Relaxed surfaces of Hf5N8Sc2Rb (R-3m)

Miller indices refer to the conventional cell with roughly a = 3.2 Å, c = 67.2 Å. A slab's termination, or an adsorbate's site, needn't be the most stable one. Unless it was free, the lattice is the bulk crystal's, which may come from another functional.

A (0001) slab (10 Hf, 16 N, 2 Rb and 4 Sc atoms), relaxed in r2SCAN:
32
Lattice="3.2193 0 0 0 5.5759 0 0 0 38.2971" pbc="T T F"
Rb 0 0.074 8.039
N 0 1.834 10.298
N 1.61 4.669 10.25
Hf 1.61 0.937 11.231
Hf 0 3.706 11.153
N 1.61 2.796 12.678
N 0 5.565 12.695
Hf 0 1.86 13.991
Hf 1.61 4.642 13.982
N 1.61 0.929 15.221
N 0 3.716 15.222
Sc 0 5.575 16.548
Sc 1.61 2.786 16.55
N 0 1.858 17.892
N 1.61 4.646 17.891
Hf 1.61 0.929 19.149
Hf 0 3.717 19.149
N 0 0.001 20.405
N 1.61 2.788 20.406
Sc 0 1.86 21.749
Sc 1.61 4.648 21.747
N 1.61 0.93 23.076
N 0 3.719 23.075
Hf 1.61 2.793 24.316
Hf 0 5.574 24.306
N 0 1.87 25.602
N 1.61 4.639 25.619
Hf 1.61 0.922 27.066
Hf 0 3.728 27.144
N 0 0.025 27.999
N 1.61 2.766 28.047
Rb 0 1.784 30.258

A (1 0 -1 10) slab (20 Hf, 32 N, 4 Rb and 8 Sc atoms), relaxed in r2SCAN with the first 32 atoms held:
64
Lattice="3.2193 0 0 0 24.2485 0 0 0 28.8172" pbc="T T F"
Hf 1.61 5.124 12.001
N 1.61 19.556 12.05
N 0 6.699 12.354
Sc 0 21.136 12.4
Hf 1.61 8.384 12.661
N 1.61 22.727 12.746
Hf 0 0 13.121
N 0 9.649 13.142
Rb 1.61 12.124 13.121
N 0 14.599 13.1
N 1.61 1.521 13.496
Hf 1.61 15.865 13.581
Sc 0 3.113 13.842
N 0 17.55 13.888
N 1.61 4.692 14.193
Hf 1.61 19.124 14.241
Hf 0 6.193 14.576
N 0 20.625 14.625
N 1.61 7.767 14.929
Sc 1.61 22.204 14.975
Hf 0 9.452 15.236
N 0 23.796 15.321
Hf 1.61 1.068 15.696
N 1.61 10.718 15.717
Rb 0 13.193 15.696
N 1.61 15.668 15.675
N 0 2.59 16.071
Hf 0 16.934 16.156
Sc 1.61 4.181 16.417
N 1.61 18.618 16.463
N 0 5.761 16.768
Hf 0 20.193 16.816
N 0 12.919 7.718
Hf 1.61 13.913 8.276
N 0 15.703 8.841
Rb 0 10.84 9.336
Hf 1.61 17.04 9.281
N 0 18.587 9.552
Sc 1.61 20.129 9.948
N 0 21.726 10.218
N 1.61 13.551 10.397
Hf 1.61 23.179 10.685
N 0 0.474 10.927
Hf 0 14.71 10.955
N 1.61 16.517 11.303
Sc 1.61 2.035 11.377
N 0 3.679 11.613
Hf 0 18.102 11.749
Hf 1.61 7.215 17.068
N 1.61 21.638 17.205
Sc 0 23.282 17.44
N 0 8.8 17.514
N 1.61 0.595 17.89
Hf 1.61 10.607 17.862
Hf 0 2.138 18.132
N 0 11.766 18.42
N 1.61 3.591 18.599
Sc 0 5.188 18.869
N 1.61 6.73 19.265
Hf 0 8.277 19.536
Rb 1.61 14.477 19.481
N 1.61 9.615 19.976
Hf 0 11.404 20.541
N 1.61 12.398 21.1

A (1 0 -1 10) slab (20 Hf, 32 N, 4 Rb and 8 Sc atoms), relaxed in r2SCAN:
64
Lattice="3.2193 0 0 0 24.2485 0 0 0 26.6324" pbc="T T F"
N 0 3.879 8.121
Hf 1.61 5.068 8.361
N 0 6.769 8.691
Rb 1.61 12.2 8.698
Sc 0 21.229 8.999
Hf 1.61 8.277 9.101
N 1.61 22.693 9.229
N 0 9.628 9.357
N 0 14.645 9.435
Hf 0 24.184 9.665
N 1.61 1.421 9.888
Hf 1.61 15.764 9.928
Sc 0 2.994 10.007
N 0 17.586 10.357
N 1.61 4.713 10.456
Hf 1.61 18.969 10.652
Hf 0 6.186 10.903
N 1.61 7.815 11.148
N 0 20.588 11.055
Hf 0 9.552 11.476
Sc 1.61 22.147 11.465
N 0 23.765 11.703
Rb 0 13.165 11.887
N 1.61 10.758 11.989
N 1.61 15.624 12.014
Hf 1.61 1.088 12.091
N 0 2.6 12.34
Hf 0 16.849 12.536
Sc 1.61 4.163 12.694
N 1.61 18.583 12.854
N 0 5.769 13.023
Hf 0 20.142 13.226
Hf 1.61 7.312 13.407
N 1.61 21.685 13.609
N 0 8.871 13.778
Sc 0 23.291 13.939
Hf 1.61 10.605 14.097
N 1.61 0.606 14.293
Hf 0 2.117 14.542
N 0 11.83 14.618
N 0 16.696 14.643
Rb 1.61 14.289 14.746
N 1.61 3.689 14.929
Sc 0 5.307 15.167
Hf 1.61 17.902 15.156
N 0 19.639 15.484
N 1.61 6.866 15.577
Hf 1.61 21.268 15.73
Hf 0 8.485 15.98
N 0 22.741 16.176
N 1.61 9.868 16.275
Sc 1.61 0.212 16.626
N 0 1.784 16.745
Hf 0 11.69 16.705
Hf 1.61 3.27 16.967
N 1.61 12.809 17.198
N 1.61 17.826 17.275
N 0 4.761 17.403
Hf 0 19.177 17.531
Sc 1.61 6.225 17.633
Rb 0 15.254 17.934
N 1.61 20.685 17.941
Hf 0 22.386 18.272
N 1.61 23.575 18.511

A (10-17) slab (20 Hf, 32 N, 4 Rb and 8 Sc atoms), relaxed in r2SCAN with the first 25 atoms held:
64
Lattice="3.2193 0 0 -1.6096 23.3227 0 0 0 26.3649" pbc="T T F"
Hf 1.61 3.661 11.419
N 0 20.297 11.425
Hf 0 13.384 11.498
N 0 5.187 11.943
N 1.61 15.025 11.989
Hf 1.61 21.767 11.966
Hf 1.61 6.828 12.434
Hf 0 16.551 12.513
N 0 23.238 12.507
Sc 0 1.459 13.026
N 0 8.033 13.052
N 1.61 18 13.06
Rb 1.61 10.495 13.305
N 1.61 2.99 13.549
N 0 12.957 13.557
Sc 0 19.531 13.583
Hf 0 4.439 14.096
N 1.61 21.074 14.103
Hf 1.61 14.162 14.175
N 1.61 5.965 14.62
Hf 0 22.545 14.643
N 0 15.803 14.666
Hf 0 7.605 15.112
N 0 0.693 15.184
Hf 1.61 17.329 15.191
Rb 1.61 10.418 6.09
N 0 11.746 7.96
N 1.61 1.666 8.413
Sc 0 18.108 8.424
Hf 0 2.823 8.782
Hf 1.61 12.696 8.768
N 1.61 19.535 8.821
N 1.61 4.44 9.345
N 0 14.378 9.39
Hf 0 20.952 9.43
Hf 1.61 15.709 9.835
Hf 0 5.917 9.891
N 1.61 22.393 9.868
Rb 0 9.614 10.102
Sc 1.61 0.613 10.2
N 1.61 7.167 10.346
N 0 17.241 10.411
N 0 2.228 10.836
N 1.61 12.217 10.786
Sc 1.61 18.728 10.979
Sc 1.61 2.257 15.624
N 1.61 8.747 15.764
N 0 18.763 15.772
N 0 3.723 16.181
N 1.61 13.845 16.265
Sc 1.61 20.378 16.405
Rb 0 11.37 16.681
Hf 0 15.094 16.693
N 0 21.92 16.741
Hf 1.61 5.31 16.776
Hf 0 0.035 17.178
N 0 6.563 17.211
N 1.61 16.555 17.279
N 1.61 1.458 17.783
Hf 0 18.176 17.828
Hf 1.61 8.355 17.858
Sc 0 2.887 18.171
N 1.61 19.334 18.193
N 0 9.309 18.454

A (10-14) slab (20 Hf, 32 N, 4 Rb and 8 Sc atoms), relaxed in r2SCAN with the first 28 atoms held:
64
Lattice="3.2193 0 0 0 22.7034 0 0 0 28.5694" pbc="T T F"
N 1.61 16.462 12.137
N 0 21.763 12.199
N 1.61 4.327 12.267
N 0 9.393 12.368
Hf 0 17.915 12.838
Hf 1.61 0.456 12.91
Rb 1.61 11.808 12.91
Hf 0 5.701 12.981
N 0 14.224 13.451
N 0 1.853 13.62
N 1.61 19.29 13.552
N 1.61 7.155 13.682
Hf 1.61 15.347 14.206
Sc 1.61 3.325 14.318
Sc 0 20.748 14.252
Hf 0 8.726 14.363
N 0 16.918 14.888
N 1.61 22.22 14.95
N 0 4.783 15.018
N 1.61 9.849 15.119
Hf 1.61 18.372 15.588
Hf 0 0.913 15.66
Hf 1.61 6.158 15.731
Rb 0 12.265 15.66
N 1.61 14.68 16.201
N 0 19.746 16.302
N 1.61 2.31 16.37
N 0 7.611 16.432
N 0 13.552 7.911
Hf 1.61 14.45 8.611
Sc 0 19.918 8.974
Rb 0 11.308 9.235
N 0 16.097 9.523
N 1.61 21.297 9.529
N 0 4.101 9.783
Hf 1.61 17.331 10.105
Hf 1.61 5.197 10.291
Hf 0 22.642 10.294
N 1.61 13.716 10.63
N 0 18.843 10.843
N 1.61 1.324 10.897
N 0 6.755 11.042
Sc 0 2.816 11.418
Hf 0 14.768 11.402
Sc 1.61 20.255 11.573
Hf 1.61 8.152 11.75
Hf 0 15.921 16.82
Sc 0 3.817 16.997
Hf 1.61 9.304 17.168
Sc 1.61 21.257 17.151
N 1.61 17.318 17.527
N 0 0.046 17.673
N 1.61 5.229 17.727
N 0 10.357 17.939
Hf 1.61 1.431 18.275
Hf 0 18.876 18.279
Hf 0 6.742 18.465
N 1.61 19.972 18.787
N 0 2.776 19.041
N 1.61 7.975 19.047
Rb 1.61 12.765 19.335
Sc 1.61 4.155 19.595
Hf 0 9.623 19.959
N 1.61 10.521 20.658
